Relaxed structures: R-3c Al6Ge5(10-11) on Cmc21 Bi2SiO5(100)

1 cell of Al6Ge5(10-11) on 2 of Bi2SiO5(100), with [01-1-1] along [01-1]; the film is strained by +4.3% and −4.3% in the plane and −0.2% along its normal. The learned potential PET-MAD placed the film on the substrate, for up to three pairs of terminations. DFT then relaxed up to 6 Å on each side of the interface, with the rest of the substrate held and the rest of the film rigid, and the same atoms of each slab alone.

The interface (36 Al, 24 Bi, 30 Ge, 60 O and 12 Si atoms), relaxed in r2SCAN+rVV10:
162
Lattice="5.3101 5.467 0 -5.3101 5.467 0 0 0 60.48" pbc="T T F"
O -3.634 4.925 7.478
O 1.677 4.925 7.478
O -0.978 6.012 7.477
O 4.332 6.012 7.477
Bi -0.081 4.471 8.464
Bi -2.734 6.464 8.466
Bi 2.576 6.464 8.466
Bi -0.081 9.938 8.464
O 0.497 0.622 9.902
O -2.156 4.852 9.904
O 3.154 4.851 9.904
O 0.497 6.089 9.902
O -1.17 2.574 10.808
O 1.484 2.9 10.808
O -1.17 8.041 10.808
O 1.484 8.367 10.808
Si 0.269 1.761 11.02
Si -2.386 3.71 11.02
Si 2.924 3.71 11.02
Si 0.269 7.228 11.02
O 0.339 1.185 12.526
O -2.316 4.289 12.524
O 2.995 4.289 12.524
O 0.339 6.652 12.526
Bi 0.021 4.256 13.539
Bi -2.634 6.678 13.539
Bi 2.676 6.678 13.539
Bi 0.021 9.723 13.539
O 1.451 2.681 14.833
O -1.204 2.786 14.833
O -3.86 5.415 14.821
O 1.451 5.415 14.821
O -1.204 5.519 14.821
O 4.106 5.519 14.821
O 1.451 8.148 14.833
O -1.204 8.253 14.833
Bi 0.021 1.523 16.116
Bi -2.634 3.944 16.116
Bi 2.676 3.944 16.116
Bi 0.021 6.99 16.116
O 0.392 3.684 17.222
O -2.263 7.25 17.222
O 3.047 7.25 17.222
O 0.392 9.151 17.222
Si 0.284 4.488 18.611
O -1.133 5.337 18.611
O 4.177 5.337 18.611
O -3.788 5.597 18.611
O 1.522 5.597 18.611
Si -2.372 6.446 18.611
Si 2.939 6.446 18.611
Si 0.284 9.955 18.611
O 0.392 3.684 20
O -2.263 7.25 20
O 3.047 7.25 20
O 0.392 9.151 20
Bi 0.021 1.523 21.106
Bi -2.634 3.944 21.106
Bi 2.676 3.944 21.106
Bi 0.021 6.99 21.106
O 1.451 2.681 22.389
O -1.204 2.786 22.389
O -3.86 5.415 22.4
O 1.451 5.415 22.4
O -1.204 5.519 22.4
O 4.106 5.519 22.4
O 1.451 8.148 22.389
O -1.204 8.253 22.389
Bi 0.021 4.256 23.683
Bi -2.634 6.678 23.683
Bi 2.676 6.678 23.683
Bi 0.021 9.723 23.683
O -2.242 4.551 24.735
O 0.33 0.976 24.815
O 3.111 4.487 24.839
O 0.419 6.37 24.816
O 1.523 8.361 26.057
Si 0.248 1.831 26.164
O -1.138 2.73 26.222
O 1.545 2.835 26.169
Si 2.989 3.614 26.175
Si -2.412 3.807 26.151
Si 0.356 7.187 26.206
O -1.091 7.988 26.233
O -2.541 4.69 27.479
O 0.161 1.009 27.572
O 3.109 4.43 27.589
O 0.689 6.397 27.572
Bi 2.77 6.383 28.43
Bi -4.499 4.742 28.649
Bi -2.515 7.875 29.185
Bi -0.125 3.365 29.301
O 4.378 5.482 29.862
O -3.45 5.93 30.063
O 1.882 5.589 30.299
O -0.774 5.312 30.386
Al 3.289 4.584 30.902
Al -2.363 5.158 31.204
Al 0.511 6.155 31.288
Ge 0.296 2.927 31.977
Ge 1.687 8.463 31.999
Al -1.671 1.737 33.083
Ge -1.428 6.469 33.208
Ge -4.183 6.535 33.344
Ge 3.559 4.691 33.403
Al 0.897 4.815 33.706
Al -2.298 4.258 34.065
Al 0.352 8.717 34.13
Al 2.648 2.768 34.789
Ge -0.181 2.884 35.073
Al 4.573 5.865 35.547
Ge 0.546 6.562 35.473
Ge -3.811 4.723 36.144
Al -1.503 5.858 36.752
Ge 2.519 6.363 36.93
Ge -2.149 8.284 37.302
Al 0.504 2.583 37.49
Al -2.82 3.129 37.981
Al -0.102 9.569 38.123
Al 1.888 4.657 38.608
Ge -0.771 4.42 38.795
Ge -0.143 0.876 39.16
Al -1.425 6.842 39.357
Ge 0.837 7.94 39.932
Al 3.104 6.85 40.502
Ge -3.49 6.335 40.69
Ge 2.465 4.42 41.063
Al -0.181 4.674 41.251
Al -3.508 4.1 41.734
Al -0.796 8.61 41.884
Al 1.19 2.574 42.365
Ge -1.457 2.824 42.549
Ge -0.827 6.376 42.925
Al 3.211 5.862 43.109
Ge 0.166 10.239 43.691
Al -2.88 5.858 44.268
Ge 1.142 6.363 44.446
Ge 1.784 2.817 44.819
Al -0.872 2.583 45.006
Al 1.113 8.596 45.498
Al 3.832 4.102 45.639
Al 0.511 4.658 46.124
Ge -2.148 4.42 46.312
Ge 3.79 6.343 46.677
Al -2.802 6.842 46.873
Ge -0.539 7.94 47.448
Al 1.699 6.81 47.927
Ge 0.439 0.898 48.313
Ge 1.131 4.26 48.474
Al -1.782 4.639 48.74
Al 0.398 9.524 49.321
Al -2.092 8.53 49.527
Al -0.318 2.816 49.986
Ge 2.367 8.181 50.086
Al 2.209 5.653 50.302
Ge -2.138 6.262 50.562
Al -4.558 6.171 51.163
Ge -0.071 5.174 51.464
Ge 4.141 4.49 51.583
Al 3.384 7.244 52.287
Ge 0.334 2.893 52.587
Al 1.968 5.1 53.009

The strained slab of R-3c Al6Ge5(10-11) alone (36 Al and 30 Ge atoms), relaxed in r2SCAN+rVV10:
66
Lattice="5.3101 5.467 0 -5.3101 5.467 0 0 0 35.84" pbc="T T F"
Ge 1.296 1.44 7.031
Al -1.839 4.661 7.045
Ge 0.64 4.039 7.277
Al 2.704 5.524 7.38
Ge 2.34 8.064 7.992
Al 0.266 6.552 8.398
Al -0.61 1.503 8.751
Ge -2.215 6.536 8.763
Ge 3.942 4.507 9.396
Al 1.374 4.606 9.746
Al -1.942 4.184 9.948
Al 0.752 8.758 10.036
Al -2.574 8.037 10.718
Ge 0.002 2.847 10.901
Ge 0.543 6.518 11.174
Al 4.593 5.914 11.425
Ge -3.705 4.863 11.939
Al -1.484 5.983 12.58
Ge 2.538 6.489 12.758
Ge -2.13 8.41 13.131
Al 0.523 2.709 13.318
Al -2.801 3.255 13.81
Al -0.083 9.695 13.951
Al 1.907 4.783 14.436
Ge -0.752 4.545 14.624
Ge -0.124 1.001 14.989
Al -1.406 6.967 15.185
Ge 0.856 8.066 15.76
Al 3.123 6.975 16.33
Ge -3.471 6.461 16.518
Ge 2.484 4.546 16.891
Al -0.162 4.799 17.079
Al -3.489 4.226 17.562
Al -0.777 8.736 17.712
Al 1.208 2.699 18.193
Ge -1.438 2.95 18.378
Ge -0.808 6.502 18.753
Al 3.23 5.988 18.937
Ge 0.185 10.365 19.519
Al -2.861 5.983 20.096
Ge 1.161 6.489 20.275
Ge 1.803 2.943 20.647
Al -0.854 2.709 20.834
Al 1.132 8.722 21.326
Al 3.851 4.228 21.467
Al 0.53 4.783 21.953
Ge -2.129 4.545 22.14
Ge 3.809 6.468 22.505
Al -2.783 6.967 22.702
Ge -0.52 8.066 23.276
Al 1.718 6.936 23.756
Ge 0.458 1.024 24.142
Ge 1.15 4.385 24.303
Al -1.763 4.765 24.569
Al 0.417 9.649 25.149
Al -2.073 8.656 25.355
Al -0.299 2.942 25.815
Ge 2.386 8.306 25.914
Al 2.228 5.779 26.131
Ge -2.119 6.388 26.391
Al 0.771 0.829 26.991
Ge -0.052 5.299 27.293
Ge 4.16 4.615 27.412
Al 3.403 7.37 28.116
Ge 0.353 3.019 28.415
Al 1.987 5.226 28.838
